Relaxed structures from a DFT study of the ligand transfer O* + CF4 → O-CF3* + F*, which hands F to a top Hf atom (originally bonded to 6 O) on bare monoclinic HfO2(-111)

They can include metastable forms and reference structures, such as a clean host or a free molecule. Learned potentials proposed many of the starting structures, and made any amorphous part.

A slab (CF4Hf36O72), relaxed in r2SCAN+rVV10 with the first 36 atoms held:
113
Lattice="11.8704 0 0 -4.9449 11.0328 0 0 0 25" pbc="T T F"
O 7.925 3.174 6
O 2.319 6.852 6
O -3.286 10.529 6
O 10.59 0.415 6.448
O 4.985 4.093 6.448
O -0.62 7.771 6.448
O 4.385 0.5 6.553
O -1.22 4.177 6.553
O 5.045 7.855 6.553
O 8.164 0.628 6.949
Hf 9.442 2.306 6.904
O 2.559 4.306 6.949
Hf 3.837 5.984 6.904
O -3.046 7.983 6.949
Hf -1.768 9.662 6.904
O 1.771 1.988 7.136
O 8.036 5.665 7.136
O 2.431 9.343 7.136
Hf 3.791 2.556 7.16
Hf -1.815 6.234 7.16
Hf 4.451 9.911 7.16
Hf 6.25 0.095 7.445
Hf 0.579 0.316 7.425
Hf 0.645 3.773 7.445
Hf 6.844 3.994 7.425
Hf 6.91 7.45 7.445
Hf 1.239 7.671 7.425
O 5.826 2.099 7.943
O 0.221 5.776 7.943
O 6.486 9.454 7.943
O -0.571 2.208 8.154
O 5.695 5.886 8.154
O 0.089 9.564 8.154
O 8.513 3.061 8.492
O 2.908 6.738 8.492
O -2.697 10.416 8.492
O 3.737 2.896 9.13
O -1.868 6.571 9.13
O 4.398 10.251 9.13
O 6.637 0.182 9.497
O 1.032 3.86 9.496
O 7.298 7.537 9.496
O 0.225 0.263 9.734
O 6.491 3.941 9.735
O 0.886 7.619 9.733
Hf 5.485 2.025 10.036
Hf -0.118 5.7 10.032
Hf 6.146 9.379 10.032
O 4.214 0.43 10.193
O -1.391 4.108 10.195
O 4.872 7.787 10.187
Hf -0.285 2.24 10.274
Hf 5.978 5.918 10.273
Hf 0.374 9.596 10.273
Hf 8.539 3.537 10.501
Hf 2.934 7.219 10.499
Hf -2.671 10.895 10.499
O 9.646 1.67 10.578
O 4.04 5.349 10.585
O -1.567 9.025 10.577
Hf 8.372 0.079 10.741
Hf 2.769 3.754 10.744
Hf -2.838 7.434 10.74
O 1.762 1.839 11.042
O 8.028 5.516 11.042
O 2.422 9.196 11.042
O 7.224 1.918 11.277
O 1.616 5.597 11.278
O -3.99 9.273 11.278
O 4.504 2.874 11.644
O -1.089 6.561 11.645
O 5.175 10.235 11.646
O -0.255 2.726 12.281
O 6.014 6.429 12.274
O 0.401 10.078 12.281
O 8.834 3.569 12.621
O 3.218 7.254 12.619
O -2.385 10.924 12.617
O 8.032 0.008 12.832
O 2.429 3.683 12.837
O -3.175 7.361 12.831
Hf 1.412 1.785 13.346
Hf 7.608 2.01 13.331
Hf 7.678 5.464 13.334
Hf 2.003 5.689 13.327
Hf 2.071 9.144 13.347
Hf -3.6 9.362 13.33
O 6.473 3.802 13.549
O 0.218 0.116 13.628
Hf 4.459 3.23 13.622
Hf -1.142 6.901 13.615
O 0.877 7.473 13.637
Hf 5.126 10.582 13.615
O 5.695 1.481 13.833
O 0.091 5.156 13.837
Hf -1.186 3.473 13.869
Hf 5.079 7.154 13.867
O 6.362 8.833 13.854
Hf -0.529 10.832 13.867
O 9.482 1.599 14.221
O 3.865 5.291 14.22
O -1.737 8.96 14.226
O 3.266 1.677 14.326
O -2.339 5.363 14.326
O 3.929 9.043 14.326
O 0.33 2.601 14.774
O 6.586 6.259 14.77
O 0.991 9.966 14.774
F 5.181 3.354 16.141
F 7.196 2.515 16.175
C 6.029 2.561 16.821
F 5.522 1.356 16.914
F 6.217 3.079 18.012

A slab (CF4Hf36O72), relaxed in r2SCAN+rVV10 with the first 36 atoms held:
113
Lattice="11.8704 0 0 -4.9449 11.0328 0 0 0 25" pbc="T T F"
O 7.925 3.174 6
O 2.319 6.852 6
O -3.286 10.529 6
O 10.59 0.415 6.448
O 4.985 4.093 6.448
O -0.62 7.771 6.448
O 4.385 0.5 6.553
O -1.22 4.177 6.553
O 5.045 7.855 6.553
O 8.164 0.628 6.949
Hf 9.442 2.306 6.904
O 2.559 4.306 6.949
Hf 3.837 5.984 6.904
O -3.046 7.983 6.949
Hf -1.768 9.662 6.904
O 1.771 1.988 7.136
O 8.036 5.665 7.136
O 2.431 9.343 7.136
Hf 3.791 2.556 7.16
Hf -1.815 6.234 7.16
Hf 4.451 9.911 7.16
Hf 6.25 0.095 7.445
Hf 0.579 0.316 7.425
Hf 0.645 3.773 7.445
Hf 6.844 3.994 7.425
Hf 6.91 7.45 7.445
Hf 1.239 7.671 7.425
O 5.826 2.099 7.943
O 0.221 5.776 7.943
O 6.486 9.454 7.943
O -0.571 2.208 8.154
O 5.695 5.886 8.154
O 0.089 9.564 8.154
O 8.513 3.061 8.492
O 2.908 6.738 8.492
O -2.697 10.416 8.492
O 3.736 2.891 9.129
O -1.869 6.567 9.131
O 4.396 10.249 9.13
O 6.637 0.182 9.498
O 1.03 3.859 9.496
O 7.297 7.535 9.497
O 0.225 0.263 9.733
O 6.491 3.939 9.733
O 0.885 7.617 9.732
Hf 5.487 2.023 10.033
Hf -0.119 5.7 10.032
Hf 6.146 9.378 10.031
O 4.217 0.429 10.203
O -1.392 4.107 10.203
O 4.875 7.785 10.197
Hf -0.287 2.239 10.275
Hf 5.978 5.916 10.274
Hf 0.374 9.593 10.275
Hf 8.538 3.535 10.503
Hf 2.934 7.217 10.5
Hf -2.671 10.894 10.499
O 9.643 1.67 10.578
O 4.037 5.348 10.575
O -1.569 9.024 10.571
Hf 8.37 0.077 10.744
Hf 2.765 3.755 10.74
Hf -2.839 7.432 10.741
O 1.762 1.837 11.042
O 8.028 5.512 11.044
O 2.423 9.193 11.041
O 7.222 1.919 11.284
O 1.616 5.597 11.278
O -3.989 9.274 11.277
O 4.512 2.89 11.636
O -1.086 6.567 11.643
O 5.174 10.238 11.64
O -0.255 2.723 12.284
O 6.004 6.395 12.283
O 0.392 10.049 12.286
O 8.819 3.566 12.632
O 3.218 7.248 12.62
O -2.384 10.924 12.62
O 2.428 3.679 12.831
O -3.179 7.357 12.828
O 3.079 11.031 12.833
Hf 7.609 2.001 13.343
Hf 7.675 5.459 13.345
Hf 2.005 5.683 13.33
Hf -3.6 9.358 13.329
Hf 1.41 1.783 13.35
Hf 2.07 9.138 13.353
O 0.222 0.109 13.636
Hf 4.46 3.219 13.606
O 6.476 3.789 13.631
Hf -1.141 6.901 13.613
Hf 5.127 10.574 13.608
O 0.881 7.466 13.655
O 5.679 1.467 13.785
O 0.091 5.15 13.83
O 6.36 8.823 13.834
Hf -1.186 3.472 13.872
Hf 5.077 7.147 13.873
Hf -0.531 10.826 13.867
O 9.507 1.576 14.187
O 3.866 5.28 14.225
O -1.739 8.953 14.227
O 3.266 1.684 14.332
O -2.335 5.369 14.319
O 3.93 9.037 14.33
O 0.329 2.601 14.779
O 6.593 6.273 14.776
O 0.992 9.971 14.778
F 7.402 2.156 16.042
F 9.147 3.371 16.496
C 8.366 2.397 16.953
F 9.064 1.307 17.152
F 7.792 2.786 18.069

A slab (CF4Hf36O72), relaxed in r2SCAN+rVV10 with the first 36 atoms held:
113
Lattice="11.8704 0 0 -4.9449 11.0328 0 0 0 25" pbc="T T F"
O 7.925 3.174 6
O 2.319 6.852 6
O -3.286 10.529 6
O 10.59 0.415 6.448
O 4.985 4.093 6.448
O -0.62 7.771 6.448
O 4.385 0.5 6.553
O -1.22 4.177 6.553
O 5.045 7.855 6.553
O 8.164 0.628 6.949
Hf 9.442 2.306 6.904
O 2.559 4.306 6.949
Hf 3.837 5.984 6.904
O -3.046 7.983 6.949
Hf -1.768 9.662 6.904
O 1.771 1.988 7.136
O 8.036 5.665 7.136
O 2.431 9.343 7.136
Hf 3.791 2.556 7.16
Hf -1.815 6.234 7.16
Hf 4.451 9.911 7.16
Hf 6.25 0.095 7.445
Hf 0.579 0.316 7.425
Hf 0.645 3.773 7.445
Hf 6.844 3.994 7.425
Hf 6.91 7.45 7.445
Hf 1.239 7.671 7.425
O 5.826 2.099 7.943
O 0.221 5.776 7.943
O 6.486 9.454 7.943
O -0.571 2.208 8.154
O 5.695 5.886 8.154
O 0.089 9.564 8.154
O 8.513 3.061 8.492
O 2.908 6.738 8.492
O -2.697 10.416 8.492
O 3.736 2.89 9.131
O -1.87 6.566 9.13
O 4.396 10.245 9.13
O 6.636 0.181 9.497
O 1.031 3.859 9.498
O 7.296 7.536 9.497
O 0.224 0.263 9.733
O 6.49 3.939 9.733
O 0.884 7.616 9.732
Hf 5.486 2.023 10.032
Hf -0.119 5.701 10.032
Hf 6.146 9.379 10.032
O 4.216 0.43 10.202
O -1.39 4.107 10.204
O 4.875 7.785 10.201
Hf -0.288 2.24 10.28
Hf 5.978 5.915 10.274
Hf 0.373 9.593 10.274
Hf 8.54 3.537 10.502
Hf 2.934 7.215 10.5
Hf -2.672 10.894 10.499
O 9.641 1.669 10.574
O 4.037 5.347 10.574
O -1.57 9.025 10.572
Hf 8.37 0.075 10.741
Hf 2.766 3.754 10.741
Hf -2.839 7.433 10.74
O 1.761 1.838 11.042
O 8.027 5.513 11.043
O 2.421 9.191 11.04
O 7.221 1.918 11.278
O 1.615 5.596 11.278
O -3.99 9.275 11.276
O 4.517 2.886 11.644
O -1.087 6.568 11.641
O 5.176 10.241 11.642
O -0.272 2.702 12.294
O 6 6.385 12.284
O 0.395 10.06 12.285
O 8.824 3.567 12.628
O 3.215 7.244 12.621
O -2.389 10.923 12.619
O 2.427 3.677 12.83
O -3.182 7.359 12.826
O 3.082 11.028 12.828
Hf 1.409 1.78 13.345
Hf 7.61 2 13.329
Hf 7.673 5.459 13.348
Hf 2.002 5.679 13.331
Hf -3.603 9.359 13.329
Hf 2.067 9.135 13.351
O 0.218 0.108 13.649
Hf 4.463 3.218 13.614
O 6.484 3.785 13.647
Hf -1.145 6.901 13.611
Hf 5.121 10.573 13.613
O 0.878 7.462 13.65
O 5.694 1.467 13.822
O 0.084 5.144 13.825
O 6.352 8.822 13.823
Hf -1.191 3.468 13.893
Hf 5.074 7.146 13.871
Hf -0.531 10.824 13.87
O 9.473 1.583 14.218
O 3.864 5.275 14.227
O -1.742 8.955 14.227
O 3.27 1.681 14.326
O -2.34 5.375 14.318
O 3.927 9.036 14.329
O 0.348 2.605 14.778
O 6.592 6.279 14.775
O 0.987 9.958 14.776
F 10.057 3.472 16.476
F -0.126 4.734 16.998
C -0.93 3.791 17.448
F -0.251 2.722 17.783
F -1.613 4.24 18.484

A slab (CF4Hf36O72), relaxed in r2SCAN+rVV10 with the first 36 atoms held:
113
Lattice="11.8704 0 0 -4.9449 11.0328 0 0 0 25" pbc="T T F"
O 7.925 3.174 6
O 2.319 6.852 6
O -3.286 10.529 6
O 10.59 0.415 6.448
O 4.985 4.093 6.448
O -0.62 7.771 6.448
O 4.385 0.5 6.553
O -1.22 4.177 6.553
O 5.045 7.855 6.553
O 8.164 0.628 6.949
Hf 9.442 2.306 6.904
O 2.559 4.306 6.949
Hf 3.837 5.984 6.904
O -3.046 7.983 6.949
Hf -1.768 9.662 6.904
O 1.771 1.988 7.136
O 8.036 5.665 7.136
O 2.431 9.343 7.136
Hf 3.791 2.556 7.16
Hf -1.815 6.234 7.16
Hf 4.451 9.911 7.16
Hf 6.25 0.095 7.445
Hf 0.579 0.316 7.425
Hf 0.645 3.773 7.445
Hf 6.844 3.994 7.425
Hf 6.91 7.45 7.445
Hf 1.239 7.671 7.425
O 5.826 2.099 7.943
O 0.221 5.776 7.943
O 6.486 9.454 7.943
O -0.571 2.208 8.154
O 5.695 5.886 8.154
O 0.089 9.564 8.154
O 8.513 3.061 8.492
O 2.908 6.738 8.492
O -2.697 10.416 8.492
O 3.74 2.908 9.12
O -1.867 6.572 9.129
O 4.393 10.262 9.136
O 6.645 0.179 9.501
O 1.031 3.857 9.501
O 7.299 7.545 9.494
O 0.23 0.275 9.734
O 6.479 3.942 9.732
O 0.896 7.63 9.732
Hf 5.502 2.02 10.04
Hf -0.118 5.703 10.028
Hf 6.138 9.391 10.027
O 4.215 0.423 10.154
O -1.385 4.109 10.215
O 4.87 7.79 10.171
Hf -0.307 2.26 10.312
Hf 5.991 5.927 10.283
Hf 0.38 9.603 10.274
Hf 8.513 3.534 10.493
Hf 2.939 7.232 10.502
Hf -2.661 10.874 10.461
O 9.645 1.676 10.567
O 4.056 5.352 10.616
O -1.562 9.028 10.58
Hf 2.778 3.775 10.714
Hf -2.846 7.429 10.742
Hf 8.364 0.106 10.776
O 1.763 1.83 11.04
O 8.032 5.52 11.029
O 2.429 9.205 11.066
O 7.228 1.928 11.287
O 1.62 5.609 11.27
O -3.983 9.285 11.274
O 4.433 2.794 11.616
O -1.075 6.581 11.631
O 5.184 10.247 11.645
O 6.056 6.528 12.26
O 0.423 10.133 12.28
O -0.238 2.691 12.373
O 8.907 3.573 12.568
O 3.225 7.254 12.619
O -2.356 10.951 12.58
O 2.419 3.676 12.815
O -3.17 7.37 12.827
O 8.04 0.047 12.876
Hf 1.532 1.7 13.168
O 6.389 3.86 13.18
Hf 1.991 5.677 13.323
Hf 2.104 9.157 13.342
Hf -3.578 9.361 13.324
Hf 7.631 2.074 13.448
Hf 7.655 5.458 13.361
O 0.291 0.138 13.648
Hf 4.471 3.267 13.563
Hf -1.117 6.922 13.59
O 0.897 7.472 13.638
Hf 5.17 10.588 13.608
O 0.086 5.104 13.827
O 5.72 1.56 13.937
Hf -1.38 3.512 13.881
Hf 5.081 7.176 13.853
O 6.409 8.839 13.892
Hf -0.484 10.856 13.885
O 9.693 1.53 14.113
O 3.872 5.278 14.185
O -1.705 8.994 14.196
O 3.261 1.68 14.292
O -2.316 5.423 14.258
O 3.954 9.043 14.31
O 6.546 6.219 14.77
O 1.018 9.976 14.773
O 0.471 2.574 14.879
F 8.177 3.314 14.993
C 0.449 3.041 16.077
F -0.82 3.686 16.231
F 1.364 3.99 16.344
F 0.513 2.142 17.054

A slab (CF4Hf36O72), relaxed in r2SCAN+rVV10 with the first 36 atoms held:
113
Lattice="11.8704 0 0 -4.9449 11.0328 0 0 0 25" pbc="T T F"
O 7.925 3.174 6
O 2.319 6.852 6
O -3.286 10.529 6
O 10.59 0.415 6.448
O 4.985 4.093 6.448
O -0.62 7.771 6.448
O 4.385 0.5 6.553
O -1.22 4.177 6.553
O 5.045 7.855 6.553
O 8.164 0.628 6.949
Hf 9.442 2.306 6.904
O 2.559 4.306 6.949
Hf 3.837 5.984 6.904
O -3.046 7.983 6.949
Hf -1.768 9.662 6.904
O 1.771 1.988 7.136
O 8.036 5.665 7.136
O 2.431 9.343 7.136
Hf 3.791 2.556 7.16
Hf -1.815 6.234 7.16
Hf 4.451 9.911 7.16
Hf 6.25 0.095 7.445
Hf 0.579 0.316 7.425
Hf 0.645 3.773 7.445
Hf 6.844 3.994 7.425
Hf 6.91 7.45 7.445
Hf 1.239 7.671 7.425
O 5.826 2.099 7.943
O 0.221 5.776 7.943
O 6.486 9.454 7.943
O -0.571 2.208 8.154
O 5.695 5.886 8.154
O 0.089 9.564 8.154
O 8.513 3.061 8.492
O 2.908 6.738 8.492
O -2.697 10.416 8.492
O 3.737 2.893 9.129
O -1.874 6.547 9.13
O 4.397 10.253 9.127
O 6.637 0.183 9.498
O 1.029 3.856 9.508
O 7.297 7.537 9.494
O 0.228 0.276 9.743
O 6.491 3.94 9.73
O 0.883 7.614 9.728
Hf 5.487 2.025 10.03
Hf -0.115 5.703 10.034
Hf 6.144 9.386 10.031
O 4.22 0.427 10.194
O 4.873 7.788 10.186
Hf -0.297 2.255 10.347
O -1.383 4.102 10.251
Hf 5.982 5.922 10.269
Hf 0.379 9.593 10.272
Hf 8.537 3.535 10.504
Hf 2.935 7.218 10.501
Hf -2.667 10.872 10.468
O 9.637 1.675 10.587
O 4.042 5.35 10.571
O -1.57 9.023 10.551
Hf 8.37 0.073 10.74
Hf 2.777 3.774 10.732
Hf -2.84 7.434 10.732
O 1.791 1.827 11.036
O 8.023 5.511 11.039
O 2.42 9.185 11.025
O 7.227 1.931 11.278
O 1.616 5.596 11.28
O -3.988 9.285 11.263
O 4.516 2.887 11.635
O -1.077 6.585 11.633
O 5.168 10.236 11.636
O 5.996 6.423 12.27
O 0.388 10.048 12.282
O -0.225 2.639 12.39
O 3.21 7.239 12.619
O -2.378 10.93 12.594
O 8.839 3.586 12.664
O 2.419 3.663 12.82
O -3.193 7.385 12.794
O 3.042 11.002 12.805
Hf 1.502 1.687 13.184
Hf 7.611 1.982 13.324
Hf 7.647 5.481 13.329
Hf 1.986 5.658 13.338
Hf 2.08 9.121 13.341
Hf -3.612 9.352 13.326
O 0.237 0.115 13.586
Hf 4.476 3.231 13.605
O 6.482 3.788 13.586
Hf -1.137 6.936 13.598
O 0.883 7.443 13.642
Hf 5.123 10.584 13.608
O 6.367 8.825 13.843
O 5.711 1.468 13.853
O 0.092 5.094 13.884
Hf 5.063 7.161 13.871
Hf -0.505 10.818 13.882
Hf -1.343 3.556 14.004
O 9.491 1.518 14.082
O 3.858 5.266 14.21
O -2.36 5.463 14.23
O -1.734 8.961 14.202
O 3.291 1.678 14.261
O 3.93 9.033 14.315
O 6.569 6.273 14.764
O 0.999 9.938 14.771
O 0.461 2.447 14.937
F 10.017 3.461 15.852
C 0.438 1.79 16.087
F 1.493 0.924 16.183
F 11.21 1.009 16.243
F 0.507 2.595 17.144

A slab (CF4Hf36O72), relaxed in r2SCAN+rVV10 with the first 36 atoms held:
113
Lattice="11.8704 0 0 -4.9449 11.0328 0 0 0 25" pbc="T T F"
O 7.925 3.174 6
O 2.319 6.852 6
O -3.286 10.529 6
O 10.59 0.415 6.448
O 4.985 4.093 6.448
O -0.62 7.771 6.448
O 4.385 0.5 6.553
O -1.22 4.177 6.553
O 5.045 7.855 6.553
O 8.164 0.628 6.949
Hf 9.442 2.306 6.904
O 2.559 4.306 6.949
Hf 3.837 5.984 6.904
O -3.046 7.983 6.949
Hf -1.768 9.662 6.904
O 1.771 1.988 7.136
O 8.036 5.665 7.136
O 2.431 9.343 7.136
Hf 3.791 2.556 7.16
Hf -1.815 6.234 7.16
Hf 4.451 9.911 7.16
Hf 6.25 0.095 7.445
Hf 0.579 0.316 7.425
Hf 0.645 3.773 7.445
Hf 6.844 3.994 7.425
Hf 6.91 7.45 7.445
Hf 1.239 7.671 7.425
O 5.826 2.099 7.943
O 0.221 5.776 7.943
O 6.486 9.454 7.943
O -0.571 2.208 8.154
O 5.695 5.886 8.154
O 0.089 9.564 8.154
O 8.513 3.061 8.492
O 2.908 6.738 8.492
O -2.697 10.416 8.492
O 3.742 2.919 9.113
O -1.86 6.594 9.128
O 4.392 10.262 9.14
O 6.649 0.182 9.501
O 1.026 3.865 9.488
O 7.305 7.532 9.497
O 0.222 0.264 9.731
O 6.492 3.94 9.739
O 0.902 7.646 9.73
Hf 5.496 2.022 10.035
Hf -0.122 5.71 10.023
Hf 6.144 9.375 10.019
O 4.205 0.427 10.13
O -1.394 4.117 10.181
O 4.876 7.78 10.151
Hf -0.291 2.25 10.267
Hf 5.991 5.909 10.292
Hf 0.371 9.615 10.272
Hf 8.535 3.526 10.518
Hf 2.945 7.244 10.49
Hf -2.67 10.907 10.488
O 9.66 1.662 10.58
O 4.056 5.347 10.622
O -1.558 9.036 10.615
Hf 2.76 3.761 10.706
Hf -2.844 7.431 10.742
Hf 8.371 0.107 10.785
O 1.738 1.847 11.037
O 8.062 5.504 11.057
O 2.425 9.226 11.095
O 1.62 5.625 11.249
O 7.214 1.917 11.288
O -3.985 9.282 11.272
O 4.4 2.773 11.602
O -1.077 6.577 11.636
O 5.168 10.183 11.649
O -0.246 2.795 12.276
O 6.083 6.527 12.259
O 0.438 10.216 12.268
O 8.941 3.496 12.631
O 3.265 7.254 12.582
O -2.371 10.949 12.601
O 2.413 3.727 12.809
O -3.164 7.378 12.839
O 8.139 0.132 12.933
O 6.345 3.891 13.066
Hf 1.399 1.815 13.323
Hf 2.041 5.74 13.282
Hf 2.08 9.218 13.349
Hf -3.563 9.376 13.308
Hf 7.52 2.147 13.43
Hf 7.696 5.428 13.381
Hf 4.421 3.288 13.537
O 0.231 0.121 13.593
Hf -1.121 6.993 13.585
O 0.914 7.546 13.579
Hf 5.203 10.448 13.612
O 0.142 5.243 13.835
Hf 5.091 7.121 13.848
O 5.661 1.603 13.911
Hf -1.11 3.654 13.856
O 6.413 8.801 13.886
Hf -0.535 10.907 13.857
O 3.88 5.303 14.194
O -1.7 9.013 14.2
O 3.236 1.718 14.292
O -2.267 5.459 14.287
O 3.943 8.983 14.299
O 9.631 1.53 14.501
O 0.331 2.659 14.755
O 6.566 6.185 14.772
O 0.992 10.038 14.758
F 7.918 3.394 14.988
C 9.529 1.239 15.785
F 10.261 0.065 16.016
F 8.269 0.936 16.144
F 9.993 2.159 16.611
